Relaxed structures from a DFT study of 3-hexyne adsorbed on amorphous SiO2 with 4.1 F per nm²

They can include metastable forms and reference structures, such as a clean host or a free molecule. Learned potentials proposed many of the starting structures, and made any amorphous part.

A slab (C6F6H16O54Si29), relaxed in r2SCAN+rVV10 with the first 34 atoms held:
111
Lattice="12.0481 0 0 -0.1842 12.0409 0 0 0 34" pbc="T T F"
H 6.495 8.504 5
H 1.397 2.37 5.221
H 5.891 4.253 5.189
H 11.44 11.547 5.236
O 0.269 11.591 5.618
O 0.771 2.226 5.933
O 8.161 3.645 6.092
H 10.633 4.226 6.212
Si 6.606 3.958 6.436
Si 6.571 8.685 6.449
Si 0.771 0.764 6.654
O 7.192 10.182 6.744
H 2.94 4.14 6.884
Si 9.444 3.98 7.027
O 5.941 2.668 7.147
O 7.549 7.546 7.092
O 5.076 8.57 7.086
O 2.237 0.405 7.21
O 6.488 5.182 7.481
O 9.145 0.083 7.704
O 11.695 0.874 7.784
O 9.067 5.368 7.81
O 3.884 10.753 7.875
O 9.703 2.679 7.951
Si 7.654 6.183 7.968
Si 7.948 10.878 8
Si 3.326 0.06 8.346
Si 10.2 1.178 8.301
Si 4.285 9.267 8.312
O 8.806 9.659 8.647
O 2.967 8.441 8.835
O 6.863 11.426 9.101
O 5.329 9.28 9.562
O 2.308 11.819 9.685
Si 3.013 4.3 8.327
O 3.019 5.895 8.467
O 4.472 1.162 8.659
Si 5.358 2.515 8.66
O 4.378 3.744 8.989
O 1.794 3.596 9.13
O 7.313 6.457 9.521
Si 2.85 7.024 9.579
O 6.536 2.621 9.781
O 10.351 1.106 9.903
Si 9.181 9.482 10.223
O 1.408 6.787 10.287
O 11.734 3.296 10.55
O 10.656 10.036 10.497
O 4.127 7.04 10.591
Si 1.305 3.323 10.653
O 9.008 7.966 10.74
Si 7.102 11.499 10.709
O 9.044 3.188 10.757
Si 10.46 2.379 10.91
Si 4.973 8.4 10.922
Si 7.611 2.447 10.977
Si 7.667 7.082 10.961
Si 2 0.295 11.129
O 7.961 0.872 11.053
O 8.142 10.349 11.1
O 1.956 1.926 11.188
O 0.319 11.816 11.358
O 6.407 7.953 11.524
O 1.737 4.575 11.617
O 5.851 11.366 11.734
Si 1.207 6.112 11.757
Si 11.401 10.618 11.805
O 4.002 9.273 11.875
O 7.994 5.93 12.037
O 0.205 9.357 12.347
O 2.755 11.636 12.253
O 10.729 1.845 12.4
O 11.745 6.072 12.377
O 7.09 2.812 12.471
O 1.933 7.216 12.716
O 10.354 11.272 12.874
Si 3.356 10.297 12.953
H 3.628 2.635 13.073
Si 1.129 8.491 13.357
Si 5.9 11.384 13.377
Si 10.267 0.728 13.459
Si 8.563 5.661 13.509
F 9.208 4.221 13.552
O 8.744 1.075 13.848
Si 7.373 1.933 13.817
O 6.199 0.836 13.944
H 1.279 3.112 13.888
Si 11.325 6.477 13.908
O 9.728 6.696 13.93
O 2.256 9.527 13.867
F 7.114 10.509 13.858
O 4.539 10.755 13.942
H 4.18 7.454 13.987
C 3.436 2.894 14.12
H 1.806 1.476 14.316
C 3.76 4.294 14.338
O 0.076 7.807 14.394
C 1.991 2.539 14.484
C 4.035 5.45 14.551
F 7.412 5.738 14.558
H 4.117 2.275 14.712
F 11.142 0.871 14.755
F 11.702 5.297 14.874
C 4.338 6.834 14.875
F 7.291 2.884 15.053
H 5.398 6.922 15.126
H 1.79 2.756 15.533
H 2.425 7.258 15.825
C 3.491 7.362 16.037
H 3.707 8.415 16.222
H 3.699 6.796 16.945

A slab (C6F6H16O54Si29), relaxed in r2SCAN+rVV10 with the first 34 atoms held:
111
Lattice="12.0481 0 0 -0.1842 12.0409 0 0 0 34" pbc="T T F"
H 6.495 8.504 5
H 1.397 2.37 5.221
H 5.891 4.253 5.189
H 11.44 11.547 5.236
O 0.269 11.591 5.618
O 0.771 2.226 5.933
O 8.161 3.645 6.092
H 10.633 4.226 6.212
Si 6.606 3.958 6.436
Si 6.571 8.685 6.449
Si 0.771 0.764 6.654
O 7.192 10.182 6.744
H 2.94 4.14 6.884
Si 9.444 3.98 7.027
O 5.941 2.668 7.147
O 7.549 7.546 7.092
O 5.076 8.57 7.086
O 2.237 0.405 7.21
O 6.488 5.182 7.481
O 9.145 0.083 7.704
O 11.695 0.874 7.784
O 9.067 5.368 7.81
O 3.884 10.753 7.875
O 9.703 2.679 7.951
Si 7.654 6.183 7.968
Si 7.948 10.878 8
Si 3.326 0.06 8.346
Si 10.2 1.178 8.301
Si 4.285 9.267 8.312
O 8.806 9.659 8.647
O 2.967 8.441 8.835
O 6.863 11.426 9.101
O 5.329 9.28 9.562
O 2.308 11.819 9.685
Si 3.01 4.291 8.328
O 3.001 5.887 8.466
O 4.47 1.164 8.658
Si 5.358 2.516 8.661
O 4.382 3.749 8.988
O 1.802 3.573 9.135
O 7.315 6.447 9.524
Si 2.839 7.023 9.569
O 6.538 2.62 9.78
O 10.346 1.1 9.903
Si 9.18 9.48 10.224
O 1.389 6.806 10.266
O 11.734 3.285 10.547
O 10.656 10.025 10.507
O 4.122 7.033 10.578
Si 1.305 3.311 10.659
O 9.006 7.963 10.739
Si 7.099 11.496 10.71
O 9.043 3.185 10.756
Si 10.457 2.373 10.91
Si 4.97 8.391 10.917
Si 7.61 2.443 10.977
Si 7.667 7.077 10.962
Si 2.001 0.287 11.134
O 7.957 0.869 11.057
O 8.138 10.345 11.099
O 1.951 1.917 11.206
O 0.317 11.81 11.36
O 6.401 7.939 11.521
O 1.712 4.59 11.597
Si 1.174 6.121 11.726
O 5.845 11.362 11.732
Si 11.4 10.614 11.814
O 4.004 9.252 11.879
O 7.992 5.935 12.053
O 2.747 11.603 12.248
O 11.715 6.095 12.349
O 10.721 1.841 12.402
O 0.206 9.358 12.366
O 7.09 2.814 12.47
H 4.077 5.376 12.549
O 1.923 7.198 12.698
O 10.347 11.27 12.877
Si 3.359 10.276 12.957
H 5.558 4.809 13.273
Si 1.136 8.478 13.359
Si 5.896 11.384 13.375
Si 10.252 0.726 13.46
C 4.51 5.031 13.492
Si 8.573 5.671 13.522
F 9.211 4.229 13.561
Si 7.355 1.933 13.819
O 6.186 0.834 13.945
O 8.732 1.079 13.854
C 3.837 3.816 13.917
Si 11.328 6.472 13.897
O 9.735 6.705 13.943
O 2.272 9.495 13.88
F 7.117 10.515 13.85
O 4.542 10.743 13.942
H 1.744 1.392 14.126
H 4.903 7.056 14.174
C 3.243 2.841 14.311
O 0.094 7.785 14.402
C 4.428 6.143 14.543
F 7.431 5.756 14.583
F 11.132 0.87 14.755
F 11.713 5.268 14.829
H 3.389 6.367 14.783
C 2.503 1.713 14.85
H 3.181 0.863 14.983
F 7.279 2.898 15.046
H 4.934 5.843 15.459
H 1.111 2.865 16.049
C 1.819 2.046 16.18
H 1.275 1.178 16.555
H 2.556 2.347 16.924

A slab (C6F6H16O54Si29), relaxed in r2SCAN+rVV10 with the first 34 atoms held:
111
Lattice="12.0481 0 0 -0.1842 12.0409 0 0 0 34" pbc="T T F"
H 6.495 8.504 5
H 1.397 2.37 5.221
H 5.891 4.253 5.189
H 11.44 11.547 5.236
O 0.269 11.591 5.618
O 0.771 2.226 5.933
O 8.161 3.645 6.092
H 10.633 4.226 6.212
Si 6.606 3.958 6.436
Si 6.571 8.685 6.449
Si 0.771 0.764 6.654
O 7.192 10.182 6.744
H 2.94 4.14 6.884
Si 9.444 3.98 7.027
O 5.941 2.668 7.147
O 7.549 7.546 7.092
O 5.076 8.57 7.086
O 2.237 0.405 7.21
O 6.488 5.182 7.481
O 9.145 0.083 7.704
O 11.695 0.874 7.784
O 9.067 5.368 7.81
O 3.884 10.753 7.875
O 9.703 2.679 7.951
Si 7.654 6.183 7.968
Si 7.948 10.878 8
Si 3.326 0.06 8.346
Si 10.2 1.178 8.301
Si 4.285 9.267 8.312
O 8.806 9.659 8.647
O 2.967 8.441 8.835
O 6.863 11.426 9.101
O 5.329 9.28 9.562
O 2.308 11.819 9.685
Si 3.011 4.294 8.328
O 2.995 5.888 8.476
O 4.47 1.165 8.66
Si 5.359 2.517 8.66
O 4.384 3.751 8.987
O 1.805 3.561 9.126
O 7.31 6.456 9.519
Si 2.838 7.024 9.583
O 6.542 2.624 9.777
O 10.355 1.108 9.903
Si 9.181 9.484 10.224
O 1.399 6.79 10.3
O 10.657 10.032 10.51
O 11.749 3.291 10.56
O 4.125 7.038 10.586
Si 1.321 3.311 10.655
O 9.009 7.967 10.735
Si 7.102 11.503 10.709
O 9.052 3.192 10.752
Si 10.467 2.381 10.91
Si 4.974 8.395 10.921
Si 7.618 2.452 10.972
Si 7.668 7.083 10.955
Si 2.003 0.285 11.134
O 7.963 0.877 11.053
O 8.141 10.351 11.1
O 1.964 1.916 11.211
O 0.321 11.81 11.367
O 6.409 7.949 11.521
O 1.765 4.573 11.596
O 5.85 11.374 11.733
Si 1.222 6.101 11.772
Si 11.4 10.616 11.82
O 4.017 9.257 11.893
O 7.991 5.927 12.029
O 2.759 11.605 12.239
O 10.723 1.849 12.404
O 11.777 6.026 12.427
O 0.197 9.358 12.379
O 7.098 2.828 12.463
O 1.946 7.228 12.704
O 10.349 11.278 12.882
Si 3.365 10.284 12.962
Si 1.139 8.486 13.369
Si 5.895 11.404 13.376
Si 10.256 0.734 13.462
Si 8.568 5.698 13.504
F 9.205 4.256 13.577
Si 7.365 1.948 13.812
H 1.003 3.045 13.808
O 6.181 0.862 13.933
O 8.734 1.085 13.851
H 3.176 1.744 13.906
Si 11.325 6.475 13.936
O 9.732 6.745 13.89
O 2.268 9.517 13.883
F 7.119 10.545 13.862
O 4.544 10.762 13.947
H 4.103 6.906 14.056
O 0.105 7.788 14.416
F 7.413 5.8 14.551
H 1.842 0.88 14.7
C 2.479 1.765 14.744
C 1.628 3.038 14.708
F 11.132 0.885 14.758
C 2.442 4.242 14.757
C 3.181 5.194 14.828
F 7.286 2.909 15.043
F 11.585 5.311 14.956
C 4.059 6.34 14.994
H 5.076 5.984 15.179
H 0.927 3.04 15.548
H 3.066 1.721 15.662
H 2.598 7.607 15.997
C 3.622 7.259 16.139
H 4.275 8.13 16.204
H 3.658 6.725 17.089

A slab (C6F6H16O54Si29), relaxed in r2SCAN+rVV10 with the first 34 atoms held:
111
Lattice="12.0481 0 0 -0.1842 12.0409 0 0 0 34" pbc="T T F"
H 6.495 8.504 5
H 1.397 2.37 5.221
H 5.891 4.253 5.189
H 11.44 11.547 5.236
O 0.269 11.591 5.618
O 0.771 2.226 5.933
O 8.161 3.645 6.092
H 10.633 4.226 6.212
Si 6.606 3.958 6.436
Si 6.571 8.685 6.449
Si 0.771 0.764 6.654
O 7.192 10.182 6.744
H 2.94 4.14 6.884
Si 9.444 3.98 7.027
O 5.941 2.668 7.147
O 7.549 7.546 7.092
O 5.076 8.57 7.086
O 2.237 0.405 7.21
O 6.488 5.182 7.481
O 9.145 0.083 7.704
O 11.695 0.874 7.784
O 9.067 5.368 7.81
O 3.884 10.753 7.875
O 9.703 2.679 7.951
Si 7.654 6.183 7.968
Si 7.948 10.878 8
Si 3.326 0.06 8.346
Si 10.2 1.178 8.301
Si 4.285 9.267 8.312
O 8.806 9.659 8.647
O 2.967 8.441 8.835
O 6.863 11.426 9.101
O 5.329 9.28 9.562
O 2.308 11.819 9.685
Si 3.003 4.284 8.328
O 2.976 5.878 8.479
O 4.471 1.164 8.659
Si 5.357 2.518 8.66
O 4.38 3.751 8.987
O 1.799 3.538 9.116
O 7.316 6.446 9.526
Si 2.832 7.025 9.575
O 6.538 2.626 9.778
O 10.347 1.097 9.903
Si 9.181 9.478 10.223
O 1.386 6.824 10.284
O 10.662 10.012 10.502
Si 1.31 3.302 10.648
O 11.738 3.279 10.556
O 4.122 7.034 10.575
O 9.002 7.963 10.741
Si 7.1 11.496 10.709
O 9.048 3.183 10.757
Si 10.46 2.367 10.914
Si 4.967 8.393 10.917
Si 7.611 2.448 10.974
Si 7.664 7.077 10.965
Si 2.001 0.283 11.137
O 7.953 0.873 11.055
O 8.145 10.349 11.098
O 1.953 1.913 11.213
O 0.32 11.797 11.36
O 6.399 7.941 11.521
O 1.739 4.589 11.557
Si 1.197 6.112 11.738
O 5.848 11.358 11.732
Si 11.404 10.598 11.811
O 4 9.256 11.877
O 7.985 5.939 12.062
O 2.749 11.61 12.257
O 10.721 1.827 12.405
O 11.747 6.058 12.379
O 0.207 9.342 12.368
O 7.091 2.823 12.467
H 4.248 5.725 12.707
O 1.941 7.196 12.708
O 10.345 11.253 12.869
Si 3.36 10.277 12.961
Si 1.144 8.471 13.364
Si 5.894 11.389 13.375
Si 10.246 0.705 13.454
F 9.241 4.227 13.537
Si 8.594 5.667 13.518
H 5.482 4.894 13.624
C 4.502 5.37 13.712
O 8.724 1.062 13.838
Si 7.359 1.931 13.81
O 6.175 0.847 13.931
Si 11.345 6.461 13.915
O 9.752 6.708 13.929
O 2.272 9.499 13.882
F 7.12 10.531 13.859
O 4.545 10.742 13.943
C 3.526 4.375 14.123
H 0.759 2.797 14.285
H 5.288 7.309 14.295
C 2.695 3.562 14.444
O 0.11 7.776 14.412
H 2.004 1.592 14.552
F 7.476 5.729 14.605
C 4.591 6.558 14.674
F 11.108 0.838 14.761
C 1.682 2.6 14.842
H 3.614 7.023 14.802
F 11.693 5.267 14.875
F 7.294 2.892 15.041
H 4.944 6.234 15.653
C 1.387 2.634 16.344
H 0.621 1.9 16.595
H 1.033 3.622 16.637
H 2.288 2.411 16.915

A slab (C6F6H16O54Si29), relaxed in r2SCAN+rVV10 with the first 34 atoms held:
111
Lattice="12.0481 0 0 -0.1842 12.0409 0 0 0 34" pbc="T T F"
H 6.495 8.504 5
H 1.397 2.37 5.221
H 5.891 4.253 5.189
H 11.44 11.547 5.236
O 0.269 11.591 5.618
O 0.771 2.226 5.933
O 8.161 3.645 6.092
H 10.633 4.226 6.212
Si 6.606 3.958 6.436
Si 6.571 8.685 6.449
Si 0.771 0.764 6.654
O 7.192 10.182 6.744
H 2.94 4.14 6.884
Si 9.444 3.98 7.027
O 5.941 2.668 7.147
O 7.549 7.546 7.092
O 5.076 8.57 7.086
O 2.237 0.405 7.21
O 6.488 5.182 7.481
O 9.145 0.083 7.704
O 11.695 0.874 7.784
O 9.067 5.368 7.81
O 3.884 10.753 7.875
O 9.703 2.679 7.951
Si 7.654 6.183 7.968
Si 7.948 10.878 8
Si 3.326 0.06 8.346
Si 10.2 1.178 8.301
Si 4.285 9.267 8.312
O 8.806 9.659 8.647
O 2.967 8.441 8.835
O 6.863 11.426 9.101
O 5.329 9.28 9.562
O 2.308 11.819 9.685
Si 3.014 4.293 8.329
O 3.008 5.889 8.464
O 4.47 1.164 8.66
Si 5.361 2.515 8.662
O 4.384 3.748 8.991
O 1.807 3.58 9.145
O 7.304 6.457 9.517
Si 2.847 7.022 9.572
O 6.534 2.619 9.791
O 10.344 1.097 9.903
Si 9.183 9.473 10.221
O 1.403 6.793 10.277
O 11.736 3.273 10.548
O 10.662 10.017 10.498
O 4.13 7.032 10.578
Si 1.304 3.307 10.664
O 9.007 7.957 10.731
Si 7.103 11.488 10.709
O 9.043 3.178 10.766
Si 10.456 2.366 10.914
Si 4.975 8.394 10.918
Si 7.612 2.437 10.986
Si 7.667 7.072 10.96
Si 2.001 0.283 11.136
O 7.955 0.862 11.061
O 8.149 10.344 11.099
O 1.965 1.918 11.217
O 0.314 11.814 11.347
O 6.407 7.951 11.518
O 1.71 4.575 11.624
Si 1.167 6.112 11.736
O 5.848 11.342 11.73
Si 11.412 10.603 11.801
O 3.995 9.247 11.876
O 7.978 5.915 12.027
O 11.697 6.103 12.322
O 0.238 9.353 12.334
O 2.738 11.599 12.259
O 10.722 1.832 12.405
O 7.092 2.791 12.484
H 5.8 5.008 12.687
O 1.924 7.17 12.725
O 10.366 11.253 12.876
H 3.833 3.593 13.035
H 4.42 6.056 12.992
Si 3.35 10.265 12.962
C 5.082 5.312 13.447
Si 1.128 8.463 13.359
Si 5.897 11.359 13.373
Si 10.274 0.708 13.462
Si 8.403 5.781 13.591
F 9.032 4.317 13.707
Si 7.378 1.903 13.825
O 6.197 0.811 13.937
O 8.751 1.051 13.861
C 4.244 4.112 13.901
Si 11.255 6.491 13.855
O 9.677 6.762 13.892
O 2.268 9.477 13.884
F 7.114 10.487 13.854
O 4.538 10.731 13.94
O 0.05 7.79 14.371
H 4.844 3.405 14.475
H 3.414 4.431 14.531
C 5.797 5.953 14.579
F 11.156 0.854 14.752
F 11.624 5.285 14.796
C 7.099 6.178 14.801
F 7.27 2.832 15.08
F 4.907 6.332 15.532
H 8.223 7.64 15.894
C 7.579 6.783 16.107
H 9.225 5.379 16.427
H 6.724 7.159 16.668
C 8.348 5.766 16.954
H 7.715 4.914 17.202
H 8.696 6.222 17.882

The free adsorbate (C6H10), relaxed in r2SCAN+rVV10:
16
C6H10
C -1.288 -2.375 -0.306
C 0.099 -2.002 -0.838
C 0.467 -0.629 -0.534
C 0.75 0.514 -0.273
C 1.067 1.892 0.062
C 0.104 2.487 1.094
H -1.328 -2.258 0.777
H -1.526 -3.411 -0.551
H -2.052 -1.732 -0.741
H 0.13 -2.153 -1.922
H 0.849 -2.679 -0.417
H 2.092 1.945 0.442
H 1.05 2.499 -0.849
H -0.92 2.469 0.72
H 0.373 3.521 1.316
H 0.133 1.915 2.021
